Relaxed structures: I-42d AgInTe2(001) on P4mm BaTiO3(100)

2 cells of AgInTe2(001) on 5 of BaTiO3(100), with [110] along [02-1]; the film is strained by −1.7% and −3.2% in the plane and +3.8% along its normal. The learned potential PET-MAD placed the film on the substrate, for up to three pairs of terminations. DFT then relaxed up to 6 Å on each side of the interface, with the rest of the substrate held and the rest of the film rigid, and the same atoms of each slab alone.

The interface (14 Ag, 25 Ba, 14 In, 75 O, 28 Te and 25 Ti atoms), relaxed in r2SCAN+rVV10:
181
Lattice="-7.9523 4.0379 0 -3.9762 -8.0758 0 0 0 57.6" pbc="T T F"
O -3.88 -6.147 6.636
O -7.856 -2.109 6.636
O -3.88 -2.109 6.636
O -7.856 1.929 6.636
O -3.88 1.929 6.636
O -9.894 -4.188 6.657
O -5.917 -4.189 6.657
O -9.893 -0.151 6.657
O -5.917 -0.151 6.657
O -1.941 -0.151 6.657
Ti -6.04 -5.98 6.768
Ti -10.016 -1.942 6.768
Ti -6.04 -1.942 6.768
Ti -2.064 -1.942 6.768
Ti -6.04 2.096 6.768
O -5.942 -6.109 8.648
Ba -7.971 -4.029 8.568
Ba -3.995 -4.029 8.568
O -9.918 -2.072 8.648
O -5.942 -2.072 8.648
O -1.966 -2.072 8.648
Ba -7.971 0.009 8.568
Ba -3.995 0.009 8.568
Ba -0.019 0.009 8.568
O -5.942 1.966 8.648
O -3.928 -6.114 10.635
O -9.921 -4.141 10.638
O -5.945 -4.141 10.638
O -7.904 -2.076 10.635
O -3.928 -2.076 10.635
O -9.921 -0.103 10.638
O -5.945 -0.103 10.638
O -1.969 -0.103 10.638
O -7.904 1.962 10.635
O -3.928 1.962 10.635
Ti -6.033 -5.975 10.653
Ti -10.009 -1.937 10.653
Ti -6.033 -1.937 10.653
Ti -2.057 -1.937 10.653
Ti -6.033 2.101 10.653
Ba -3.976 -8.063 12.621
O -5.964 -6.101 12.621
Ba -7.952 -4.025 12.621
Ba -3.976 -4.025 12.621
O -9.94 -2.064 12.621
O -5.964 -2.063 12.621
O -1.988 -2.063 12.621
Ba -7.952 0.013 12.621
Ba -3.976 0.013 12.621
O -5.964 1.974 12.621
O -3.976 -6.101 14.609
Ti -5.964 -5.989 14.609
O -9.94 -4.123 14.609
O -5.964 -4.123 14.609
O -7.952 -2.064 14.609
O -3.976 -2.063 14.609
Ti -9.94 -1.951 14.609
Ti -5.964 -1.951 14.609
Ti -1.988 -1.951 14.609
O -9.94 -0.085 14.609
O -5.964 -0.085 14.609
O -1.988 -0.085 14.609
O -7.952 1.974 14.609
O -3.976 1.974 14.609
Ti -5.964 2.087 14.609
Ba -3.976 -8.063 16.597
O -5.964 -6.101 16.597
Ba -7.952 -4.025 16.597
Ba -3.976 -4.025 16.597
O -9.94 -2.064 16.597
O -5.964 -2.063 16.597
O -1.988 -2.063 16.597
Ba -7.952 0.013 16.597
Ba -3.976 0.013 16.597
O -5.964 1.974 16.597
O -3.976 -6.101 18.585
Ti -5.964 -5.989 18.585
O -9.94 -4.123 18.585
O -5.964 -4.123 18.585
O -7.952 -2.064 18.585
O -3.976 -2.063 18.585
Ti -9.94 -1.951 18.585
Ti -5.964 -1.951 18.585
Ti -1.988 -1.951 18.585
O -9.94 -0.085 18.585
O -5.964 -0.085 18.585
O -1.988 -0.085 18.585
O -7.952 1.974 18.585
O -3.976 1.974 18.585
Ti -5.964 2.087 18.585
O -5.963 -2.085 20.547
O -1.985 -2.054 20.547
O -5.941 1.97 20.548
O -5.966 -6.094 20.612
Ba -7.974 -4.009 20.558
Ba -3.955 -4.002 20.562
O -9.959 -2.067 20.559
Ba -7.952 0.015 20.558
Ba -4.001 -0.014 20.558
Ba -7.938 4.019 20.561
Ti -5.971 -6.018 22.483
O -4.003 -6.109 22.623
O -9.933 -4.117 22.577
O -5.964 -4.144 22.624
O -7.955 -2.062 22.572
O -3.968 -2.063 22.574
Ti -9.944 -1.961 22.605
Ti -5.979 -1.967 22.62
Ti -2.002 -1.961 22.632
O -9.943 -0.07 22.594
O -5.965 -0.081 22.574
O -1.984 -0.041 22.626
O -7.941 1.984 22.568
O -3.929 1.966 22.642
Ti -5.988 2.077 22.626
Ba -11.917 -4.032 24.537
Ba -7.97 -4.005 24.515
Ba -3.97 -4.03 24.541
O -9.942 -2.107 24.468
O -5.96 -2.071 24.479
O -1.976 -2.062 24.476
Ba -7.951 0.032 24.506
Ba -4.017 -0.028 24.489
O -5.976 1.965 24.481
O -5.871 -6.078 24.748
Te -6.353 -6.211 26.821
Te -9.612 -1.41 27.343
Ag -1.415 0.543 29.09
Ag -7.659 -1.301 29.255
In -3.89 1.869 29.349
In -2.383 -4.166 29.603
Te -1.964 -1.653 30.73
Te -5.978 0.316 30.674
Te -7.937 -3.68 30.751
Te -4.045 -5.901 30.962
Ag -4.002 -0.62 32.398
In -7.864 1.388 32.441
In -6.002 -4.602 32.49
Ag -9.828 -2.682 32.469
Te -4.88 -2.649 34.091
Te -8.933 -0.647 34.09
Te -2.968 1.372 34.09
Te -6.868 3.408 34.091
In -6.905 -1.647 35.746
In -0.941 0.372 35.746
Ag -2.931 -3.668 35.754
Ag -4.92 2.389 35.754
Te -3.934 -5.653 37.385
Te -7.889 -3.701 37.382
Te -1.925 -1.682 37.382
Te -5.922 0.404 37.385
Ag -5.914 -4.677 39.043
In -9.886 -2.659 39.044
In -3.922 -0.64 39.044
Ag -7.903 1.38 39.043
Te -4.957 -2.666 40.678
Te -8.856 -0.63 40.678
Te -2.892 1.389 40.678
Te -6.944 3.391 40.678
In -2.929 -3.666 42.334
Ag -6.908 -1.649 42.342
Ag -0.943 0.37 42.342
In -4.917 2.391 42.334
Te -3.913 -5.72 43.969
Te -7.91 -3.634 43.973
Te -1.946 -1.615 43.973
Te -5.901 0.337 43.969
In -5.942 -4.695 45.61
Ag -9.772 -2.467 45.648
Ag -3.808 -0.448 45.648
In -7.93 1.362 45.61
Te -4.771 -2.652 47.156
Te -6.759 3.405 47.156
Te -8.995 -0.503 47.418
Te -3.031 1.516 47.418
In -4.584 -7.175 48.638
In -6.572 -1.118 48.638
Ag -3.621 -4.272 48.986
Ag -5.609 1.785 48.986
Te -3.506 -6.169 50.843
Te -5.494 -0.112 50.843

The strained slab of I-42d AgInTe2(001) alone (14 Ag, 14 In and 28 Te atoms), relaxed in r2SCAN+rVV10:
56
Lattice="-7.9523 4.0379 0 -3.9762 -8.0758 0 0 0 38.4" pbc="T T F"
Te -9.362 -1.126 7.394
Te -3.398 0.893 7.394
Ag -5.503 -7.091 9.284
Ag -7.491 -1.036 9.284
In -2.394 -4.035 9.569
In -4.383 2.022 9.569
Te -7.771 -3.622 10.812
Te -1.806 -1.603 10.812
Te -3.906 -5.861 11.085
Te -5.894 0.196 11.085
In -5.935 -4.702 12.638
Ag -9.704 -2.818 12.604
Ag -3.74 -0.799 12.604
In -7.923 1.355 12.638
Te -4.868 -2.712 14.259
Te -8.921 -0.71 14.258
Te -2.957 1.309 14.258
Te -6.856 3.345 14.259
Ag -2.92 -3.731 15.922
In -6.893 -1.71 15.914
In -0.929 0.309 15.914
Ag -4.908 2.326 15.922
Te -7.877 -3.764 17.549
Te -1.913 -1.745 17.549
Te -3.922 -5.716 17.553
Te -5.911 0.341 17.553
Ag -5.902 -4.74 19.211
In -9.874 -2.722 19.211
In -3.91 -0.703 19.211
Ag -7.891 1.317 19.211
Te -4.945 -2.729 20.846
Te -8.844 -0.693 20.846
Te -2.88 1.326 20.846
Te -6.933 3.328 20.846
In -2.917 -3.729 22.501
Ag -6.896 -1.712 22.509
Ag -0.931 0.307 22.509
In -4.905 2.328 22.501
Te -3.901 -5.783 24.137
Te -7.899 -3.697 24.14
Te -1.934 -1.678 24.14
Te -5.889 0.274 24.137
In -5.93 -4.758 25.778
Ag -9.76 -2.53 25.816
Ag -3.796 -0.511 25.816
In -7.918 1.299 25.778
Te -4.759 -2.715 27.323
Te -6.747 3.342 27.323
Te -8.983 -0.566 27.585
Te -3.019 1.453 27.585
In -4.572 -7.238 28.806
In -6.56 -1.181 28.806
Ag -3.609 -4.335 29.153
Ag -5.597 1.722 29.153
Te -3.494 -6.232 31.011
Te -5.482 -0.175 31.011

The interface (14 Ag, 25 Ba, 14 In, 75 O, 28 Te and 25 Ti atoms), relaxed in r2SCAN+rVV10:
181
Lattice="-7.9523 4.0379 0 -3.9762 -8.0758 0 0 0 57.6" pbc="T T F"
Ba -3.967 -8.055 6.81
O -5.971 -6.108 6.765
Ba -7.943 -4.018 6.81
Ba -3.967 -4.018 6.81
O -9.947 -2.07 6.765
O -5.971 -2.07 6.765
O -1.995 -2.07 6.765
Ba -7.943 0.02 6.81
Ba -3.966 0.02 6.81
O -5.971 1.968 6.765
O -3.985 -6.096 8.676
Ti -5.949 -6.001 8.658
O -9.943 -4.107 8.668
O -5.966 -4.107 8.668
O -7.961 -2.058 8.676
O -3.985 -2.058 8.676
Ti -9.925 -1.964 8.658
Ti -5.949 -1.964 8.658
Ti -1.972 -1.964 8.658
O -9.943 -0.069 8.668
O -5.966 -0.069 8.668
O -1.99 -0.069 8.668
O -7.961 1.98 8.676
O -3.985 1.98 8.676
Ti -5.949 2.074 8.658
Ba -3.973 -8.062 10.715
O -5.966 -6.103 10.705
Ba -7.949 -4.024 10.715
Ba -3.973 -4.024 10.715
O -9.943 -2.065 10.705
O -5.966 -2.065 10.705
O -1.99 -2.065 10.705
Ba -7.949 0.014 10.715
Ba -3.973 0.014 10.715
O -5.966 1.973 10.705
O -3.976 -6.101 12.676
Ti -5.964 -5.989 12.676
O -9.94 -4.123 12.676
O -5.964 -4.123 12.676
O -7.952 -2.064 12.676
O -3.976 -2.063 12.676
Ti -9.94 -1.951 12.676
Ti -5.964 -1.951 12.676
Ti -1.988 -1.951 12.676
O -9.94 -0.085 12.676
O -5.964 -0.085 12.676
O -1.988 -0.085 12.676
O -7.952 1.974 12.676
O -3.976 1.974 12.676
Ti -5.964 2.087 12.676
Ba -3.976 -8.063 14.664
O -5.964 -6.101 14.664
Ba -7.952 -4.025 14.664
Ba -3.976 -4.025 14.664
O -9.94 -2.064 14.664
O -5.964 -2.063 14.664
O -1.988 -2.063 14.664
Ba -7.952 0.013 14.664
Ba -3.976 0.013 14.664
O -5.964 1.974 14.664
O -3.976 -6.101 16.652
Ti -5.964 -5.989 16.652
O -9.94 -4.123 16.652
O -5.964 -4.123 16.652
O -7.952 -2.064 16.652
O -3.976 -2.063 16.652
Ti -9.94 -1.951 16.652
Ti -5.964 -1.951 16.652
Ti -1.988 -1.951 16.652
O -9.94 -0.085 16.652
O -5.964 -0.085 16.652
O -1.988 -0.085 16.652
O -7.952 1.974 16.652
O -3.976 1.974 16.652
Ti -5.964 2.087 16.652
Ba -3.976 -8.063 18.64
O -5.964 -6.101 18.64
Ba -7.952 -4.025 18.64
Ba -3.976 -4.025 18.64
O -9.94 -2.064 18.64
O -5.964 -2.063 18.64
O -1.988 -2.063 18.64
Ba -7.952 0.013 18.64
Ba -3.976 0.013 18.64
O -5.964 1.974 18.64
O -3.936 -6.108 20.63
Ti -6.031 -5.971 20.607
O -9.925 -4.141 20.626
O -5.948 -4.135 20.618
O -7.909 -2.074 20.624
O -3.928 -2.072 20.629
Ti -10.007 -1.934 20.635
Ti -6.033 -1.944 20.614
Ti -2.048 -1.935 20.604
O -9.924 -0.095 20.624
O -5.948 -0.105 20.624
O -1.969 -0.097 20.62
O -7.908 1.964 20.615
O -3.935 1.966 20.621
Ti -6.03 2.097 20.603
O -5.953 -6.099 22.611
O -9.909 -2.064 22.625
O -5.95 -2.092 22.621
O -1.939 -2.063 22.61
O -5.953 1.946 22.606
Ba -3.974 -8.054 22.689
Ba -7.99 -4.028 22.701
Ba -3.993 -4.021 22.698
Ba -7.979 -0.011 22.681
Ba -3.991 -0.008 22.68
Ti -6.05 -5.977 24.478
Ti -6.067 -1.964 24.51
Ti -2.021 -1.919 24.478
O -5.932 -0.142 24.546
Ti -6.043 2.036 24.474
O -3.913 -6.112 24.573
O -9.903 -4.238 24.573
O -5.934 -4.172 24.606
O -7.866 -2.098 24.622
O -3.848 -2.088 24.583
Ti -10.039 -1.896 24.563
O -9.903 -0.125 24.623
O -1.916 -0.122 24.592
O -7.876 1.908 24.62
O -3.894 1.918 24.6
Te -10.403 -3.346 27.206
Te -4.473 -0.763 27.174
Ag -8.537 -3.079 29.102
Ag -2.757 -1.205 29.193
In -3.42 -6.106 29.373
In -5.476 0.127 29.459
Te -8.872 -5.552 30.746
Te -2.978 -3.657 30.667
Te -7.007 -1.745 30.895
Te -1.07 0.195 30.855
Ag -4.899 -2.749 32.443
Ag -6.917 3.323 32.445
In -9.026 -0.623 32.48
In -3.024 1.381 32.481
Te -5.955 -4.695 34.1
Te -10.008 -2.694 34.1
Te -4.044 -0.675 34.1
Te -7.943 1.362 34.1
Ag -4.007 -5.715 35.764
In -7.981 -3.694 35.756
In -2.017 -1.675 35.756
Ag -5.995 0.342 35.764
Te -3.001 -3.728 37.391
Te -6.998 -1.642 37.395
Te -1.034 0.377 37.395
Te -4.989 2.329 37.391
In -4.998 -2.687 39.053
Ag -8.978 -0.666 39.053
Ag -3.014 1.353 39.053
In -6.986 3.37 39.053
Te -6.032 -4.713 40.687
Te -9.931 -2.676 40.688
Te -3.967 -0.657 40.688
Te -8.02 1.344 40.687
In -4.005 -5.713 42.343
In -5.993 0.344 42.343
Ag -7.983 -3.696 42.351
Ag -2.019 -1.677 42.351
Te -3.022 -3.661 43.982
Te -6.977 -1.709 43.979
Te -1.013 0.31 43.979
Te -5.01 2.396 43.982
In -9.006 -0.685 45.62
In -3.042 1.334 45.62
Ag -10.848 -4.513 45.658
Ag -4.883 -2.494 45.658
Te -5.847 -4.699 47.165
Te -7.835 1.358 47.165
Te -10.071 -2.549 47.427
Te -4.106 -0.53 47.427
In -7.648 -3.164 48.648
In -1.683 -1.145 48.648
Ag -4.696 -6.319 48.995
Ag -6.684 -0.262 48.995
Te -6.57 -2.159 50.853
Te -0.605 -0.14 50.853
